Relaxed structures from a DFT study of MoF6 adsorbed on Si-terminated Mo3Si(110)

They can include metastable forms and reference structures, such as a clean host or a free molecule. Learned potentials proposed many of the starting structures, and made any amorphous part.

A slab (F6Mo49Si24, net moment 1.6 μB), relaxed in rev-vdW-DF2 with the first 32 atoms held:
79
Lattice="11.9807 0 0 -3.9936 11.2955 0 0 0 25" pbc="T T F"
Si 5.99 0 6
Si 9.984 1.412 6
Si 1.997 2.824 6
Si 5.99 4.236 6
Si -1.997 5.648 6
Si 1.997 7.06 6
Si 5.99 8.472 6
Si -1.997 9.884 6
Mo 0.499 0.706 6.865
Mo 3.494 0.706 6.865
Mo -0.499 3.53 6.865
Mo 8.486 3.53 6.865
Mo 4.493 6.354 6.865
Mo 7.488 6.354 6.865
Mo 0.499 9.178 6.865
Mo 3.494 9.178 6.865
Mo 7.987 0.706 7.729
Mo 5.99 2.118 7.729
Mo 3.994 3.53 7.729
Mo 1.997 4.942 7.729
Mo 0 6.354 7.729
Mo -1.997 7.766 7.729
Mo 7.987 9.178 7.729
Mo 5.99 10.589 7.729
Mo 1.498 2.118 8.594
Mo 10.483 2.118 8.594
Mo 6.489 4.942 8.594
Mo 9.485 4.942 8.594
Mo 2.496 7.766 8.594
Mo 5.491 7.766 8.594
Mo -1.498 10.589 8.594
Mo 1.498 10.589 8.594
Si 0.011 0.007 9.431
Si 3.988 1.41 9.448
Si 7.989 2.838 9.435
Si -0.003 4.225 9.437
Si 4.002 5.651 9.446
Si 7.979 7.053 9.432
Si 0.012 8.485 9.442
Si 3.982 9.87 9.439
Mo 9.423 0.614 10.308
Mo 6.522 0.797 10.31
Mo 5.411 3.45 10.331
Mo 2.572 3.608 10.321
Mo 1.461 6.26 10.316
Mo -1.435 6.442 10.312
Mo -2.553 9.095 10.32
Mo 6.548 9.257 10.316
Mo -0.014 2.104 11.134
Mo 7.999 4.956 11.144
Mo 1.999 0.705 11.166
Mo 9.985 3.53 11.152
Mo 5.99 6.355 11.163
Mo 3.993 7.764 11.168
Mo 1.997 9.182 11.157
Mo 0.002 10.598 11.178
Mo 7.547 2.192 12.06
Mo 0.448 4.87 12.091
Mo 8.443 7.704 12.107
Mo -0.463 7.825 12.111
Mo 4.453 10.53 12.105
Mo 7.532 10.649 12.103
Mo 4.406 2.034 12.214
Mo 3.59 5.053 12.184
Si 6.061 0.069 12.687
Si 9.942 1.347 12.675
Si 1.968 2.889 12.653
Si 6.066 4.23 12.704
Si -1.947 5.713 12.684
Si 1.929 7.008 12.681
Si 6.036 8.536 12.69
Si -2.043 9.823 12.693
F 4.348 2.252 14.369
F 3.676 4.888 14.364
F 6.192 4.405 14.46
Mo 4.58 3.762 15.744
F 5.864 2.669 16.494
F 2.991 3.313 16.597
F 4.79 5.248 16.867

A slab (F6Mo49Si24, net moment 1.8 μB), relaxed in rev-vdW-DF2 with the first 32 atoms held:
79
Lattice="11.9807 0 0 -3.9936 11.2955 0 0 0 25" pbc="T T F"
Si 5.99 0 6
Si 9.984 1.412 6
Si 1.997 2.824 6
Si 5.99 4.236 6
Si -1.997 5.648 6
Si 1.997 7.06 6
Si 5.99 8.472 6
Si -1.997 9.884 6
Mo 0.499 0.706 6.865
Mo 3.494 0.706 6.865
Mo -0.499 3.53 6.865
Mo 8.486 3.53 6.865
Mo 4.493 6.354 6.865
Mo 7.488 6.354 6.865
Mo 0.499 9.178 6.865
Mo 3.494 9.178 6.865
Mo 7.987 0.706 7.729
Mo 5.99 2.118 7.729
Mo 3.994 3.53 7.729
Mo 1.997 4.942 7.729
Mo 0 6.354 7.729
Mo -1.997 7.766 7.729
Mo 7.987 9.178 7.729
Mo 5.99 10.589 7.729
Mo 1.498 2.118 8.594
Mo 10.483 2.118 8.594
Mo 6.489 4.942 8.594
Mo 9.485 4.942 8.594
Mo 2.496 7.766 8.594
Mo 5.491 7.766 8.594
Mo -1.498 10.589 8.594
Mo 1.498 10.589 8.594
Si 3.986 1.398 9.433
Si 7.995 2.838 9.438
Si -0.011 4.227 9.433
Si 7.973 7.046 9.444
Si 0.009 8.484 9.442
Si -3.991 11.293 9.445
Si 4 5.658 9.451
Si 3.99 9.869 9.45
Mo 9.445 0.622 10.315
Mo 6.552 0.788 10.307
Mo 5.424 3.45 10.311
Mo 2.543 3.601 10.324
Mo 1.441 6.269 10.316
Mo -1.44 6.439 10.314
Mo -2.565 9.099 10.311
Mo 6.553 9.263 10.328
Mo 1.994 0.709 11.145
Mo -0.002 2.118 11.143
Mo 9.986 3.529 11.151
Mo 7.981 4.936 11.163
Mo 5.986 6.354 11.171
Mo 3.994 7.758 11.174
Mo 1.998 9.171 11.166
Mo 0.008 10.595 11.155
Mo 4.428 2.058 12.085
Mo 7.528 2.179 12.085
Mo 0.464 4.861 12.088
Mo 3.497 4.944 12.115
Mo 8.441 7.701 12.101
Mo -0.448 7.809 12.111
Mo 4.468 10.558 12.086
Mo 7.584 10.736 12.163
Si 6.04 0.069 12.681
Si 5.932 4.167 12.686
Si -1.951 5.705 12.681
Si 1.956 6.98 12.695
Si 6.049 8.568 12.699
Si -2.002 9.795 12.658
Si 9.933 1.421 12.763
Si 1.983 2.806 12.8
F 10.249 1.811 14.433
F 1.601 2.275 14.42
F 7.951 11.163 14.363
Mo 0.015 1.339 15.68
F -0.212 3.112 16.152
F 1.458 0.698 16.656
F 10.771 0.461 16.79

A slab (F6Mo49Si24, net moment 1.3 μB), relaxed in rev-vdW-DF2 with the first 32 atoms held:
79
Lattice="11.9807 0 0 -3.9936 11.2955 0 0 0 25" pbc="T T F"
Si 5.99 0 6
Si 9.984 1.412 6
Si 1.997 2.824 6
Si 5.99 4.236 6
Si -1.997 5.648 6
Si 1.997 7.06 6
Si 5.99 8.472 6
Si -1.997 9.884 6
Mo 0.499 0.706 6.865
Mo 3.494 0.706 6.865
Mo -0.499 3.53 6.865
Mo 8.486 3.53 6.865
Mo 4.493 6.354 6.865
Mo 7.488 6.354 6.865
Mo 0.499 9.178 6.865
Mo 3.494 9.178 6.865
Mo 7.987 0.706 7.729
Mo 5.99 2.118 7.729
Mo 3.994 3.53 7.729
Mo 1.997 4.942 7.729
Mo 0 6.354 7.729
Mo -1.997 7.766 7.729
Mo 7.987 9.178 7.729
Mo 5.99 10.589 7.729
Mo 1.498 2.118 8.594
Mo 10.483 2.118 8.594
Mo 6.489 4.942 8.594
Mo 9.485 4.942 8.594
Mo 2.496 7.766 8.594
Mo 5.491 7.766 8.594
Mo -1.498 10.589 8.594
Mo 1.498 10.589 8.594
Si 0.012 0.012 9.441
Si 3.981 1.4 9.441
Si 7.997 2.832 9.432
Si -0.008 4.231 9.446
Si 3.995 5.661 9.438
Si 7.986 7.046 9.438
Si 0.008 8.477 9.446
Si 3.983 9.876 9.432
Mo 9.427 0.625 10.317
Mo 6.547 0.788 10.317
Mo 5.427 3.442 10.31
Mo 2.527 3.628 10.315
Mo 1.41 6.275 10.322
Mo -1.411 6.433 10.322
Mo -2.528 9.08 10.315
Mo 6.553 9.266 10.31
Mo 7.974 4.929 11.14
Mo 4.006 7.779 11.14
Mo 1.997 0.706 11.154
Mo 0.001 2.125 11.174
Mo 9.987 3.53 11.166
Mo 5.99 6.354 11.153
Mo 1.993 9.177 11.166
Mo -0.002 10.583 11.174
Mo 4.455 2.058 12.106
Mo 7.532 2.18 12.102
Mo 3.547 5.011 12.087
Mo 8.432 7.697 12.087
Mo 4.448 10.528 12.102
Mo 7.524 10.65 12.106
Mo 0.399 4.838 12.235
Mo -0.4 7.871 12.233
Si -2.022 5.717 12.645
Si 2.021 6.991 12.645
Si 6.036 0.061 12.691
Si 9.937 1.351 12.691
Si 2.067 2.876 12.682
Si 5.947 4.171 12.681
Si 6.033 8.537 12.682
Si -2.069 9.833 12.681
F 0.37 4.929 14.379
F -0.375 7.784 14.376
F -1.775 5.871 15.509
F 1.776 6.848 15.493
Mo 0.002 6.359 15.815
F 0.39 5.085 17.115
F -0.376 7.64 17.112

A slab (F6Mo49Si24, net moment 1.8 μB), relaxed in rev-vdW-DF2 with the first 32 atoms held:
79
Lattice="11.9807 0 0 -3.9936 11.2955 0 0 0 25" pbc="T T F"
Si 5.99 0 6
Si 9.984 1.412 6
Si 1.997 2.824 6
Si 5.99 4.236 6
Si -1.997 5.648 6
Si 1.997 7.06 6
Si 5.99 8.472 6
Si -1.997 9.884 6
Mo 0.499 0.706 6.865
Mo 3.494 0.706 6.865
Mo -0.499 3.53 6.865
Mo 8.486 3.53 6.865
Mo 4.493 6.354 6.865
Mo 7.488 6.354 6.865
Mo 0.499 9.178 6.865
Mo 3.494 9.178 6.865
Mo 7.987 0.706 7.729
Mo 5.99 2.118 7.729
Mo 3.994 3.53 7.729
Mo 1.997 4.942 7.729
Mo 0 6.354 7.729
Mo -1.997 7.766 7.729
Mo 7.987 9.178 7.729
Mo 5.99 10.589 7.729
Mo 1.498 2.118 8.594
Mo 10.483 2.118 8.594
Mo 6.489 4.942 8.594
Mo 9.485 4.942 8.594
Mo 2.496 7.766 8.594
Mo 5.491 7.766 8.594
Mo -1.498 10.589 8.594
Mo 1.498 10.589 8.594
Si 0.012 0.017 9.439
Si 3.981 1.4 9.437
Si 7.998 2.836 9.439
Si -0.01 4.223 9.442
Si 3.998 5.664 9.435
Si 7.983 7.048 9.438
Si 0.012 8.486 9.443
Si 3.996 9.881 9.454
Mo 9.432 0.622 10.318
Mo 6.543 0.77 10.303
Mo 5.424 3.455 10.302
Mo 2.546 3.619 10.317
Mo 1.437 6.275 10.324
Mo -1.434 6.438 10.321
Mo -2.545 9.092 10.315
Mo 6.547 9.257 10.302
Mo 2.003 0.711 11.159
Mo -0.01 2.116 11.18
Mo 9.991 3.526 11.168
Mo 7.992 4.948 11.158
Mo 5.99 6.35 11.154
Mo 3.992 7.766 11.166
Mo 1.998 9.189 11.178
Mo 0.016 10.596 11.174
Mo 7.525 2.18 12.021
Mo 4.45 2.061 12.078
Mo 0.458 4.885 12.118
Mo 3.538 5.004 12.107
Mo 8.457 7.71 12.11
Mo -0.455 7.824 12.118
Mo 4.433 10.488 12.133
Mo 7.535 10.669 12.067
Si 2.047 2.891 12.687
Si 5.949 4.164 12.676
Si -1.951 5.712 12.694
Si 1.957 7 12.696
Si 6.068 8.522 12.664
Si -2.043 9.826 12.682
Si 6.019 0.079 12.775
Si 9.939 1.371 12.761
F 4.447 10.294 14.408
F 9.711 1.517 14.458
F 2.009 11.268 14.489
Mo 7.958 0.449 15.636
F 7.275 2.176 15.581
F 9.415 0.389 16.791
F 2.961 10.76 16.859

A slab (F6Mo49Si24, net moment 1.3 μB), relaxed in rev-vdW-DF2 with the first 32 atoms held:
79
Lattice="11.9807 0 0 -3.9936 11.2955 0 0 0 25" pbc="T T F"
Si 5.99 0 6
Si 9.984 1.412 6
Si 1.997 2.824 6
Si 5.99 4.236 6
Si -1.997 5.648 6
Si 1.997 7.06 6
Si 5.99 8.472 6
Si -1.997 9.884 6
Mo 0.499 0.706 6.865
Mo 3.494 0.706 6.865
Mo -0.499 3.53 6.865
Mo 8.486 3.53 6.865
Mo 4.493 6.354 6.865
Mo 7.488 6.354 6.865
Mo 0.499 9.178 6.865
Mo 3.494 9.178 6.865
Mo 7.987 0.706 7.729
Mo 5.99 2.118 7.729
Mo 3.994 3.53 7.729
Mo 1.997 4.942 7.729
Mo 0 6.354 7.729
Mo -1.997 7.766 7.729
Mo 7.987 9.178 7.729
Mo 5.99 10.589 7.729
Mo 1.498 2.118 8.594
Mo 10.483 2.118 8.594
Mo 6.489 4.942 8.594
Mo 9.485 4.942 8.594
Mo 2.496 7.766 8.594
Mo 5.491 7.766 8.594
Mo -1.498 10.589 8.594
Mo 1.498 10.589 8.594
Si 0.008 0.017 9.438
Si 3.985 1.402 9.441
Si 7.998 2.835 9.438
Si 0.001 4.232 9.446
Si 4.002 5.665 9.44
Si 7.979 7.049 9.437
Si 0.012 8.48 9.447
Si 3.984 9.872 9.437
Mo 9.427 0.628 10.317
Mo 6.552 0.792 10.32
Mo 5.434 3.446 10.313
Mo 2.543 3.623 10.313
Mo 1.435 6.262 10.325
Mo -1.429 6.417 10.317
Mo -2.553 9.095 10.307
Mo 6.546 9.27 10.314
Mo 1.997 0.699 11.155
Mo 0.004 2.127 11.167
Mo 9.989 3.543 11.167
Mo 7.993 4.943 11.152
Mo 5.997 6.361 11.158
Mo 3.995 7.771 11.159
Mo 2.003 9.182 11.162
Mo 0.005 10.592 11.163
Mo 4.466 2.06 12.112
Mo 7.538 2.183 12.109
Mo 3.545 5.018 12.089
Mo 8.446 7.708 12.082
Mo -0.468 7.804 12.08
Mo 4.455 10.536 12.111
Mo 7.534 10.655 12.105
Mo 0.396 4.817 12.198
Si 6.041 0.063 12.693
Si 9.947 1.357 12.69
Si 2.079 2.861 12.666
Si 5.948 4.179 12.682
Si 1.944 6.994 12.686
Si 6.037 8.539 12.684
Si -2.037 9.812 12.684
Si 9.956 5.695 12.77
F 0.411 4.654 14.357
F 9.646 5.351 14.465
F 10.574 3.085 15.381
F -0.498 6.587 15.841
Mo -0.856 4.77 15.95
F 0.478 4.243 17.127
F 9.88 4.909 17.337
